Relaxed structures from a DFT study of Cu substituting for W at the (112)[1-10] symmetric tilt grain boundary in C11b WSi2

They can include metastable forms and reference structures, such as a clean host or a free molecule. Learned potentials proposed many of the starting structures, and made any amorphous part.

A periodic cell (CuSi112W55), relaxed in r2SCAN with the first 20 atoms held:
168
Lattice="9.0838 0 0 4.5419 9.0292 0 0 0 28.2656" pbc="T T T"
W 1.135 0.499 0
W 5.677 0.499 0
W 5.677 5.014 0
W 10.219 5.014 0
Si 3.406 3.992 1.119
Si 7.948 3.992 1.119
Si 7.948 8.506 1.119
Si 12.49 8.506 1.119
Si 5.677 2.716 1.341
Si 10.219 2.716 1.341
Si 5.677 7.231 1.341
Si 10.219 7.231 1.341
Si 5.677 2.716 26.925
Si 10.219 2.716 26.925
Si 5.677 7.231 26.925
Si 10.219 7.231 26.925
Si 3.406 3.992 27.147
Si 7.948 3.992 27.147
Si 7.948 8.506 27.147
Si 12.49 8.506 27.147
W 3.406 1.676 2.217
W 7.948 1.676 2.217
W 3.407 6.189 2.217
W 7.947 6.189 2.217
Si 1.135 0.538 2.759
Si 5.677 0.538 2.762
Si 5.677 5.053 2.76
Si 10.219 5.055 2.761
Si 3.406 3.941 3.558
Si 7.947 3.941 3.558
Si 7.948 8.454 3.558
Si 12.489 8.454 3.558
W 5.677 2.805 4.107
W 10.219 2.805 4.105
W 5.677 7.319 4.104
W 10.219 7.32 4.106
Si 3.407 1.683 4.758
Si 7.947 1.683 4.758
Si 3.404 6.199 4.76
Si 7.949 6.199 4.76
Si 1.135 0.538 5.418
Si 5.676 0.543 5.427
Si 5.676 5.056 5.422
Si 10.218 5.058 5.424
W 3.404 3.947 6.112
W 7.948 3.947 6.112
W 7.953 8.459 6.115
W 12.483 8.459 6.115
Si 5.676 2.828 6.721
Si 10.218 2.823 6.707
Si 5.676 7.335 6.713
Si 10.218 7.34 6.723
Si 3.406 1.685 7.409
Si 7.947 1.685 7.409
Si 3.408 6.198 7.416
Si 7.944 6.198 7.416
W 1.134 0.557 8.021
W 5.676 5.085 8.034
W 5.676 0.574 8.055
W 10.218 5.069 8.062
Si 3.41 3.964 8.717
Si 7.942 3.964 8.717
Si 7.946 8.478 8.713
Si 12.49 8.478 8.714
Si 10.218 2.784 9.299
Si 5.676 2.836 9.381
Si 5.676 7.333 9.376
Si 10.218 7.356 9.391
W 3.388 1.718 10.042
W 7.964 1.718 10.042
W 3.394 6.206 10.05
W 7.958 6.206 10.049
Si 1.134 0.544 10.552
Si 5.676 0.578 10.6
Si 5.676 5.087 10.587
Si 10.218 5.135 10.574
Si 3.416 3.966 11.414
Si 7.934 3.967 11.413
Si 7.947 8.496 11.387
Si 12.488 8.497 11.388
Cu 10.213 2.668 11.746
W 5.676 2.843 11.918
W 10.218 7.343 11.934
W 5.676 7.373 11.92
Si 3.44 1.815 12.803
Si 7.91 1.815 12.804
Si 3.395 6.317 12.818
Si 7.956 6.317 12.819
Si 10.218 4.872 12.934
Si 1.135 0.535 13.014
Si 5.675 0.521 13.025
Si 5.675 5.058 13.012
W 3.493 4.048 14.135
W 7.857 4.048 14.136
W 7.935 8.554 14.122
W 12.5 8.555 14.121
Si 10.217 5.027 15.197
Si 1.134 0.546 15.256
Si 5.675 0.535 15.264
Si 5.676 5.037 15.263
Si 3.407 1.817 15.48
Si 7.945 1.817 15.48
Si 3.402 6.326 15.468
Si 7.949 6.326 15.468
W 10.217 2.842 16.342
W 5.675 7.364 16.342
W 10.218 7.353 16.326
W 5.675 2.833 16.356
Si 3.409 3.981 16.898
Si 7.941 3.981 16.898
Si 7.944 8.494 16.894
Si 12.491 8.494 16.895
Si 1.134 0.575 17.689
Si 5.676 0.575 17.69
Si 5.675 5.095 17.69
Si 10.217 5.09 17.672
W 3.405 1.712 18.23
W 7.946 1.712 18.23
W 3.403 6.228 18.226
W 7.948 6.228 18.226
Si 5.675 2.832 18.899
Si 10.217 2.833 18.889
Si 5.675 7.348 18.89
Si 10.217 7.345 18.883
Si 3.404 3.973 19.555
Si 7.947 3.973 19.555
Si 7.947 8.487 19.554
Si 12.489 8.487 19.554
W 1.134 0.571 20.237
W 5.676 0.571 20.236
W 5.676 5.087 20.236
W 10.218 5.085 20.231
Si 3.404 6.206 20.849
Si 7.948 6.206 20.849
Si 3.404 1.69 20.851
Si 7.948 1.69 20.851
Si 5.676 2.829 21.547
Si 10.218 2.83 21.544
Si 5.676 7.344 21.546
Si 10.218 7.343 21.544
W 7.947 3.95 22.158
W 3.405 3.95 22.158
W 7.948 8.464 22.159
W 12.488 8.464 22.159
Si 1.135 0.548 22.841
Si 5.676 0.548 22.841
Si 5.676 5.063 22.841
Si 10.218 5.063 22.839
Si 3.406 1.688 23.505
Si 7.948 1.688 23.505
Si 3.405 6.203 23.505
Si 7.948 6.203 23.505
W 5.677 2.808 24.166
W 10.219 2.808 24.165
W 5.677 7.323 24.166
W 10.219 7.322 24.165
Si 3.406 3.944 24.708
Si 7.947 3.944 24.708
Si 7.948 8.459 24.708
Si 12.489 8.459 24.708
Si 1.135 0.542 25.5
Si 5.677 0.542 25.5
Si 5.677 5.056 25.5
Si 10.219 5.056 25.5
W 3.406 1.678 26.053
W 7.948 1.678 26.053
W 3.406 6.192 26.053
W 7.948 6.192 26.053

A periodic cell (CuSi112W55), relaxed in r2SCAN with the first 20 atoms held:
168
Lattice="9.0838 0 0 4.5419 9.0292 0 0 0 28.2656" pbc="T T T"
W 1.135 0.499 0
W 5.677 0.499 0
W 5.677 5.014 0
W 10.219 5.014 0
Si 3.406 3.992 1.119
Si 7.948 3.992 1.119
Si 7.948 8.506 1.119
Si 12.49 8.506 1.119
Si 5.677 2.716 1.341
Si 10.219 2.716 1.341
Si 5.677 7.231 1.341
Si 10.219 7.231 1.341
Si 5.677 2.716 26.925
Si 10.219 2.716 26.925
Si 5.677 7.231 26.925
Si 10.219 7.231 26.925
Si 3.406 3.992 27.147
Si 7.948 3.992 27.147
Si 7.948 8.506 27.147
Si 12.49 8.506 27.147
W 3.406 1.677 2.207
W 7.948 1.677 2.208
W 3.406 6.192 2.208
W 7.948 6.192 2.208
Si 1.135 0.539 2.76
Si 5.677 0.539 2.76
Si 5.677 5.054 2.76
Si 10.219 5.054 2.76
Si 3.406 3.943 3.554
Si 7.948 3.943 3.553
Si 7.948 8.457 3.553
Si 12.49 8.457 3.553
W 5.677 2.806 4.092
W 10.219 2.805 4.091
W 5.677 7.321 4.092
W 10.219 7.321 4.092
Si 3.406 1.684 4.753
Si 7.948 1.685 4.754
Si 3.406 6.199 4.754
Si 7.948 6.199 4.754
Si 1.135 0.545 5.417
Si 5.677 0.545 5.417
Si 5.677 5.06 5.417
Si 10.218 5.06 5.415
W 3.406 3.945 6.098
W 7.948 3.946 6.097
W 7.948 8.46 6.096
W 12.49 8.46 6.098
Si 5.676 2.822 6.711
Si 10.219 2.822 6.709
Si 5.677 7.338 6.712
Si 10.218 7.339 6.711
Si 3.406 1.684 7.404
Si 7.947 1.687 7.407
Si 3.406 6.2 7.403
Si 7.947 6.201 7.404
W 1.133 0.562 8.015
W 5.679 0.563 8.015
W 5.675 5.08 8.014
W 10.219 5.081 8.01
Si 3.404 3.965 8.713
Si 7.947 3.967 8.704
Si 7.947 8.482 8.707
Si 12.49 8.478 8.708
Si 10.22 2.822 9.346
Si 5.674 2.823 9.36
Si 5.678 7.337 9.364
Si 10.216 7.338 9.361
W 3.408 1.697 10.014
W 7.946 1.696 10.016
W 3.405 6.209 10.028
W 7.945 6.225 10.013
Si 1.138 0.558 10.575
Si 5.679 0.563 10.576
Si 5.679 5.076 10.573
Si 10.203 5.079 10.57
Si 3.39 3.964 11.381
Si 7.952 3.98 11.359
Si 7.953 8.486 11.375
Si 12.496 8.473 11.38
W 5.698 2.823 11.889
W 10.187 2.808 11.854
W 5.689 7.335 11.91
W 10.22 7.341 11.901
Si 3.388 1.826 12.773
Si 7.956 1.776 12.787
Si 3.416 6.295 12.762
Si 8.001 6.29 12.787
Si 1.155 0.526 13.012
Si 5.666 0.521 13.013
Si 5.794 5.041 13.011
Si 10.265 5.007 13.026
Cu 4.034 3.768 14.132
W 7.991 3.979 14.132
W 7.96 8.517 14.133
W 12.505 8.496 14.133
Si 10.267 5.007 15.24
Si 1.155 0.526 15.254
Si 5.666 0.521 15.253
Si 5.794 5.041 15.255
Si 3.388 1.826 15.492
Si 7.956 1.776 15.478
Si 3.416 6.295 15.504
Si 8.002 6.29 15.478
W 5.698 2.823 16.376
W 10.188 2.808 16.412
W 5.689 7.335 16.356
W 10.22 7.341 16.365
Si 3.391 3.964 16.885
Si 7.952 3.98 16.907
Si 7.954 8.486 16.891
Si 12.496 8.473 16.886
Si 1.138 0.558 17.691
Si 5.679 0.563 17.69
Si 5.679 5.076 17.693
Si 10.203 5.079 17.696
W 3.406 6.209 18.238
W 3.408 1.697 18.252
W 7.947 1.696 18.25
W 7.946 6.225 18.253
Si 5.674 2.823 18.906
Si 10.22 2.822 18.92
Si 5.678 7.337 18.902
Si 10.217 7.338 18.906
Si 3.404 3.964 19.553
Si 7.947 3.967 19.562
Si 7.947 8.482 19.559
Si 12.49 8.478 19.558
W 1.133 0.562 20.25
W 5.679 0.563 20.25
W 5.675 5.08 20.251
W 10.22 5.081 20.256
Si 3.406 1.684 20.862
Si 7.947 1.687 20.859
Si 3.407 6.2 20.863
Si 7.947 6.201 20.862
Si 5.677 2.822 21.554
Si 10.219 2.822 21.557
Si 5.677 7.338 21.554
Si 10.218 7.339 21.555
W 3.406 3.945 22.168
W 7.948 3.945 22.169
W 7.948 8.46 22.169
W 12.49 8.461 22.167
Si 1.135 0.545 22.849
Si 5.677 0.545 22.849
Si 5.677 5.06 22.849
Si 10.218 5.06 22.851
Si 3.406 1.684 23.513
Si 7.948 1.685 23.512
Si 3.406 6.199 23.512
Si 7.948 6.199 23.512
W 5.677 2.806 24.174
W 10.219 2.806 24.175
W 5.677 7.321 24.174
W 10.219 7.321 24.174
Si 3.406 3.943 24.712
Si 7.948 3.943 24.712
Si 7.948 8.457 24.713
Si 12.49 8.457 24.713
Si 1.135 0.539 25.506
Si 5.677 0.539 25.505
Si 5.677 5.054 25.505
Si 10.219 5.054 25.506
W 3.406 1.677 26.059
W 7.948 1.677 26.058
W 3.406 6.192 26.058
W 7.948 6.192 26.058

A periodic cell (CuSi112W55), relaxed in r2SCAN with the first 20 atoms held:
168
Lattice="9.0838 0 0 4.5419 9.0292 0 0 0 28.2656" pbc="T T T"
W 1.135 0.499 0
W 5.677 0.499 0
W 5.677 5.014 0
W 10.219 5.014 0
Si 3.406 3.992 1.119
Si 7.948 3.992 1.119
Si 7.948 8.506 1.119
Si 12.49 8.506 1.119
Si 5.677 2.716 1.341
Si 10.219 2.716 1.341
Si 5.677 7.231 1.341
Si 10.219 7.231 1.341
Si 5.677 2.716 26.925
Si 10.219 2.716 26.925
Si 5.677 7.231 26.925
Si 10.219 7.231 26.925
Si 3.406 3.992 27.147
Si 7.948 3.992 27.147
Si 7.948 8.506 27.147
Si 12.49 8.506 27.147
W 3.406 1.679 2.214
W 7.948 1.679 2.214
W 3.407 6.192 2.213
W 7.947 6.192 2.213
Si 1.135 0.542 2.763
Si 5.677 0.542 2.764
Si 5.677 5.058 2.763
Si 10.219 5.059 2.764
Si 3.406 3.946 3.558
Si 7.948 3.946 3.558
Si 7.948 8.46 3.559
Si 12.49 8.46 3.559
W 5.677 2.811 4.104
W 10.219 2.811 4.105
W 5.677 7.327 4.102
W 10.219 7.326 4.102
Si 3.405 1.691 4.759
Si 7.948 1.691 4.759
Si 3.404 6.208 4.76
Si 7.95 6.207 4.76
Si 1.135 0.551 5.427
Si 5.677 0.553 5.429
Si 5.677 5.067 5.423
Si 10.219 5.064 5.425
W 3.404 3.956 6.108
W 7.949 3.956 6.108
W 7.956 8.469 6.111
W 12.48 8.469 6.111
Si 5.677 2.839 6.722
Si 10.218 2.836 6.74
Si 10.218 7.349 6.725
Si 5.677 7.352 6.72
Si 3.399 1.697 7.411
Si 7.954 1.697 7.41
Si 3.41 6.211 7.412
Si 7.943 6.211 7.412
W 1.135 0.57 8.021
W 5.677 5.098 8.027
W 5.676 0.588 8.056
W 10.218 5.081 8.057
Si 3.41 3.975 8.709
Si 7.943 3.975 8.708
Si 7.939 8.49 8.715
Si 12.497 8.49 8.715
Si 10.218 2.809 9.42
Si 5.676 2.854 9.382
Si 5.676 7.37 9.384
Si 10.218 7.358 9.389
W 3.391 1.725 10.041
W 7.961 1.725 10.041
W 3.398 6.222 10.035
W 7.955 6.222 10.035
Si 1.134 0.641 10.6
Si 5.676 0.587 10.601
Si 5.676 5.088 10.581
Si 10.218 5.12 10.57
Si 3.384 3.956 11.375
Si 7.968 3.956 11.375
Si 7.943 8.499 11.381
Si 12.493 8.499 11.381
W 5.676 2.851 11.913
W 5.676 7.35 11.903
W 10.218 7.361 11.929
Si 3.394 1.8 12.762
Si 7.957 1.8 12.762
Si 3.388 6.312 12.796
Si 7.964 6.312 12.796
Si 10.218 4.928 12.889
Si 1.134 0.453 13.018
Si 5.675 0.538 13.022
Si 5.676 5.054 13.007
Cu 10.218 2.674 13.542
W 3.439 4.031 14.13
W 7.913 4.03 14.131
W 7.958 8.527 14.135
W 12.477 8.527 14.135
Si 1.133 0.522 15.249
Si 10.218 5.043 15.179
Si 5.676 0.512 15.258
Si 5.676 5.033 15.251
Si 3.429 1.787 15.483
Si 7.923 1.787 15.484
Si 3.405 6.313 15.461
Si 7.948 6.313 15.461
W 5.676 2.826 16.35
W 10.218 2.828 16.304
W 10.218 7.345 16.339
W 5.676 7.346 16.35
Si 3.409 3.967 16.891
Si 7.942 3.968 16.891
Si 7.945 8.479 16.892
Si 12.49 8.48 16.892
Si 1.134 0.568 17.683
Si 5.676 0.562 17.688
Si 5.676 5.085 17.684
Si 10.218 5.08 17.659
W 3.401 1.704 18.229
W 7.951 1.705 18.229
W 3.401 6.215 18.224
W 7.952 6.215 18.225
Si 5.676 2.824 18.893
Si 10.218 2.821 18.893
Si 5.676 7.338 18.89
Si 10.218 7.335 18.885
Si 3.405 3.964 19.551
Si 7.947 3.964 19.551
Si 7.947 8.477 19.552
Si 12.489 8.477 19.552
W 1.135 0.563 20.235
W 5.676 0.564 20.233
W 5.676 5.079 20.235
W 10.218 5.077 20.225
Si 3.406 1.684 20.849
Si 7.947 1.684 20.849
Si 3.405 6.198 20.847
Si 7.948 6.198 20.847
Si 5.676 2.823 21.545
Si 10.218 2.823 21.543
Si 5.676 7.337 21.545
Si 10.218 7.336 21.543
W 3.405 3.945 22.156
W 7.948 3.944 22.156
W 7.949 8.458 22.156
W 12.489 8.458 22.157
Si 1.135 0.543 22.839
Si 5.677 0.543 22.84
Si 5.677 5.058 22.84
Si 10.219 5.057 22.836
Si 3.406 1.684 23.504
Si 7.948 1.684 23.504
Si 3.406 6.198 23.503
Si 7.948 6.198 23.503
W 5.677 2.805 24.163
W 10.219 2.805 24.163
W 5.677 7.32 24.164
W 10.219 7.319 24.164
Si 3.406 3.941 24.707
Si 7.948 3.941 24.707
Si 7.948 8.455 24.707
Si 12.489 8.455 24.707
Si 1.135 0.54 25.5
Si 5.677 0.539 25.5
Si 5.677 5.054 25.5
Si 10.219 5.054 25.499
W 3.406 1.677 26.051
W 7.948 1.677 26.051
W 3.406 6.191 26.052
W 7.948 6.191 26.052

A slab (CuSi112W55), relaxed in r2SCAN with the first 20 atoms held:
168
Lattice="9.0838 0 0 4.5419 9.0292 0 0 0 40.47" pbc="T T F"
Si 5.676 2.762 17.906
Si 10.218 2.762 17.906
Si 5.676 7.276 17.906
Si 10.218 7.276 17.906
Si 3.405 4.038 18.129
Si 7.947 4.038 18.129
Si 7.947 8.552 18.129
Si 12.489 8.552 18.129
W 1.134 0.542 19.252
W 5.676 0.542 19.252
W 5.676 5.057 19.252
W 10.218 5.057 19.252
Si 3.405 4.036 20.371
Si 7.947 4.036 20.371
Si 7.947 8.551 20.371
Si 12.489 8.551 20.371
Si 5.676 2.761 20.596
Si 10.218 2.761 20.596
Si 5.676 7.275 20.596
Si 10.218 7.275 20.596
Si 3.405 2.213 6.501
Si 7.947 2.213 6.501
Si 3.405 6.727 6.501
Si 7.947 6.727 6.501
W 5.676 2.812 7.373
W 10.218 2.812 7.373
W 5.676 7.327 7.373
W 10.218 7.327 7.373
Si 3.405 4.01 7.985
Si 7.947 4.01 7.985
Si 7.947 8.525 7.985
Si 12.489 8.525 7.985
Si 1.135 0.6 8.484
Si 5.676 0.6 8.484
Si 5.676 5.115 8.484
Si 10.218 5.115 8.484
W 3.406 1.739 9.261
W 7.947 1.739 9.261
W 3.406 6.254 9.261
W 7.947 6.254 9.261
Si 5.676 2.852 9.884
Si 10.218 2.852 9.884
Si 5.676 7.367 9.884
Si 10.218 7.367 9.884
Si 3.405 3.995 10.536
Si 7.947 3.995 10.536
Si 7.947 8.51 10.536
Si 12.489 8.51 10.536
W 1.135 0.604 11.209
W 5.676 0.604 11.209
W 5.676 5.119 11.209
W 10.218 5.119 11.209
Si 3.405 1.728 11.84
Si 7.947 1.728 11.84
Si 3.405 6.243 11.84
Si 7.947 6.243 11.84
Si 5.676 2.861 12.528
Si 10.218 2.861 12.528
Si 5.676 7.376 12.528
Si 10.218 7.376 12.528
W 3.405 3.992 13.15
W 7.947 3.992 13.15
W 7.947 8.507 13.15
W 12.489 8.506 13.15
Si 1.134 0.593 13.814
Si 5.676 0.593 13.814
Si 5.676 5.107 13.814
Si 10.218 5.107 13.814
Si 3.405 1.728 14.492
Si 7.947 1.728 14.492
Si 3.405 6.242 14.491
Si 7.947 6.242 14.491
W 5.676 2.853 15.15
W 10.218 2.853 15.15
W 5.676 7.368 15.15
W 10.218 7.368 15.15
Si 3.405 3.988 15.692
Si 7.947 3.988 15.692
Si 7.947 8.503 15.692
Si 12.489 8.503 15.692
Si 1.134 0.586 16.48
Si 5.676 0.586 16.48
Si 5.676 5.101 16.48
Si 10.218 5.101 16.48
W 3.405 1.722 17.04
W 7.947 1.722 17.04
W 3.405 6.237 17.039
W 7.947 6.237 17.039
W 3.405 1.722 21.463
W 7.947 1.722 21.464
W 3.405 6.237 21.464
W 7.947 6.237 21.465
Si 1.134 0.586 22.018
Si 5.677 0.586 22.018
Si 5.676 5.101 22.018
Si 10.218 5.101 22.018
Si 3.405 3.989 22.808
Si 7.947 3.988 22.809
Si 7.947 8.503 22.808
Si 12.489 8.503 22.809
W 5.676 2.853 23.352
W 10.218 2.853 23.352
W 5.677 7.368 23.352
W 10.217 7.368 23.352
Si 3.405 1.731 24.008
Si 7.947 1.731 24.012
Si 3.405 6.248 24.012
Si 7.947 6.246 24.011
Si 1.133 0.594 24.685
Si 5.677 0.594 24.685
Si 5.676 5.11 24.684
Si 10.218 5.11 24.684
W 3.405 3.996 25.352
W 7.947 3.994 25.357
W 7.947 8.508 25.353
W 12.489 8.509 25.355
Si 5.677 2.872 25.974
Si 10.217 2.872 25.974
Si 5.675 7.389 25.978
Si 10.219 7.389 25.978
Si 3.405 1.73 26.65
Si 7.947 1.735 26.666
Si 7.947 6.248 26.657
Si 3.405 6.253 26.661
W 1.127 0.614 27.293
W 5.683 0.614 27.293
W 5.676 5.132 27.293
W 10.218 5.132 27.293
Si 3.405 4.01 27.94
Si 7.947 4.007 27.958
Si 7.947 8.519 27.953
Si 12.489 8.528 27.964
Si 5.674 2.868 28.618
Si 10.221 2.868 28.617
Si 5.677 7.386 28.625
Si 10.216 7.386 28.625
W 3.405 1.735 29.23
W 7.948 1.759 29.282
W 3.405 6.267 29.275
W 7.947 6.258 29.258
Si 1.132 0.625 29.941
Si 5.678 0.625 29.941
Si 5.677 5.149 29.935
Si 10.218 5.148 29.934
Si 3.406 3.995 30.495
Si 7.948 3.998 30.597
Si 7.947 8.5 30.582
Si 12.489 8.53 30.602
W 5.619 2.89 31.204
W 10.276 2.89 31.204
W 5.664 7.393 31.21
W 10.231 7.393 31.21
Si 3.406 1.699 31.843
Si 7.947 1.779 31.989
Si 3.406 6.297 32.007
Si 7.948 6.28 31.97
Si 5.719 5.151 32.508
Si 10.177 5.15 32.508
Si 1.15 0.698 32.568
Si 5.662 0.696 32.566
Cu 3.406 3.971 32.877
W 7.948 3.993 33.091
W 7.948 8.48 33.09
W 12.489 8.523 33.099
Si 5.63 3.215 33.886
Si 10.265 3.213 33.885
Si 5.674 7.828 33.938
Si 10.222 7.827 33.937

A slab (CuSi112W55), relaxed in r2SCAN with the first 20 atoms held:
168
Lattice="9.0838 0 0 4.5419 9.0292 0 0 0 40.47" pbc="T T F"
Si 5.676 2.762 17.906
Si 10.218 2.762 17.906
Si 5.676 7.276 17.906
Si 10.218 7.276 17.906
Si 3.405 4.038 18.129
Si 7.947 4.038 18.129
Si 7.947 8.552 18.129
Si 12.489 8.552 18.129
W 1.134 0.542 19.252
W 5.676 0.542 19.252
W 5.676 5.057 19.252
W 10.218 5.057 19.252
Si 3.405 4.036 20.371
Si 7.947 4.036 20.371
Si 7.947 8.551 20.371
Si 12.489 8.551 20.371
Si 5.676 2.761 20.596
Si 10.218 2.761 20.596
Si 5.676 7.275 20.596
Si 10.218 7.275 20.596
Si 3.405 6.683 6.529
Si 7.953 6.683 6.529
Si 3.362 2.072 6.578
Si 7.995 2.07 6.579
W 5.679 2.852 7.373
W 5.679 7.336 7.378
W 10.221 7.38 7.367
Cu 10.221 2.828 7.594
Si 7.935 8.584 7.897
Si 12.507 8.585 7.895
Si 3.449 4.01 7.954
Si 7.91 4.009 7.954
Si 5.678 0.637 8.478
Si 5.679 5.136 8.499
Si 10.221 5.154 8.463
Si 1.137 0.556 8.625
W 3.349 1.748 9.258
W 8.008 1.748 9.258
W 3.395 6.252 9.252
W 7.962 6.252 9.252
Si 5.679 2.855 9.871
Si 5.678 7.358 9.889
Si 10.22 7.388 9.868
Si 10.22 2.852 9.98
Si 3.408 4.008 10.523
Si 7.948 4.007 10.524
Si 7.951 8.513 10.519
Si 12.489 8.513 10.518
W 1.136 0.593 11.239
W 5.678 0.618 11.185
W 5.678 5.116 11.21
W 10.22 5.126 11.192
Si 3.405 1.729 11.843
Si 7.951 1.729 11.844
Si 3.408 6.247 11.836
Si 7.947 6.247 11.836
Si 5.678 2.864 12.526
Si 10.22 2.866 12.546
Si 5.678 7.376 12.532
Si 10.22 7.385 12.521
W 3.406 3.994 13.15
W 7.949 3.994 13.151
W 7.956 8.504 13.151
W 12.483 8.504 13.151
Si 1.136 0.588 13.824
Si 5.677 0.593 13.807
Si 5.678 5.107 13.817
Si 10.219 5.112 13.812
Si 3.407 1.728 14.492
Si 7.948 1.728 14.492
Si 3.405 6.246 14.489
Si 7.95 6.246 14.489
W 5.677 2.853 15.148
W 10.219 2.853 15.154
W 5.677 7.367 15.152
W 10.219 7.367 15.152
Si 3.407 3.99 15.691
Si 7.947 3.99 15.691
Si 7.949 8.502 15.691
Si 12.489 8.502 15.691
Si 1.135 0.585 16.484
Si 5.677 0.586 16.479
Si 5.677 5.1 16.481
Si 10.219 5.103 16.48
W 3.407 1.723 17.04
W 7.947 1.723 17.04
W 3.407 6.237 17.039
W 7.947 6.237 17.039
W 3.406 1.719 21.465
W 7.948 1.719 21.465
W 3.406 6.234 21.465
W 7.948 6.234 21.465
Si 1.135 0.583 22.018
Si 5.677 0.583 22.018
Si 5.677 5.097 22.018
Si 10.219 5.097 22.018
Si 3.407 3.984 22.809
Si 7.948 3.984 22.809
Si 7.949 8.498 22.809
Si 12.49 8.498 22.809
W 5.678 2.848 23.353
W 10.219 2.848 23.353
W 5.678 7.362 23.352
W 10.219 7.362 23.352
Si 3.407 1.726 24.011
Si 7.949 1.726 24.011
Si 3.407 6.24 24.011
Si 7.949 6.24 24.011
Si 1.136 0.587 24.684
Si 5.678 0.587 24.684
Si 5.678 5.101 24.684
Si 10.22 5.101 24.684
W 3.407 3.987 25.356
W 7.949 3.987 25.356
W 7.949 8.501 25.356
W 12.491 8.501 25.356
Si 5.678 2.863 25.976
Si 10.22 2.863 25.976
Si 5.678 7.377 25.976
Si 10.22 7.377 25.976
Si 3.408 1.725 26.661
Si 7.949 1.725 26.661
Si 3.408 6.24 26.661
Si 7.95 6.24 26.661
W 1.137 0.606 27.294
W 5.679 0.606 27.294
W 5.679 5.12 27.294
W 10.221 5.12 27.294
Si 3.408 3.993 27.958
Si 7.95 3.993 27.958
Si 7.95 8.508 27.958
Si 12.492 8.508 27.958
Si 5.679 2.856 28.622
Si 10.221 2.856 28.622
Si 5.679 7.37 28.622
Si 10.221 7.37 28.622
W 3.409 1.733 29.26
W 7.951 1.733 29.26
W 3.409 6.248 29.26
W 7.951 6.248 29.26
Si 1.138 0.609 29.923
Si 5.68 0.609 29.923
Si 5.68 5.124 29.923
Si 10.222 5.124 29.923
Si 3.409 3.982 30.587
Si 7.951 3.982 30.587
Si 7.951 8.497 30.587
Si 12.493 8.497 30.587
W 5.68 2.868 31.202
W 10.222 2.868 31.202
W 5.68 7.382 31.202
W 10.222 7.382 31.202
Si 3.409 1.731 31.985
Si 7.951 1.731 31.985
Si 3.409 6.245 31.985
Si 7.951 6.245 31.985
Si 1.138 0.624 32.477
Si 5.68 0.624 32.477
Si 5.68 5.138 32.477
Si 10.222 5.138 32.477
W 3.409 3.942 33.094
W 7.951 3.942 33.094
W 7.951 8.457 33.094
W 12.493 8.457 33.094
Si 5.68 3.345 33.967
Si 10.222 3.345 33.967
Si 5.68 7.86 33.967
Si 10.222 7.86 33.967
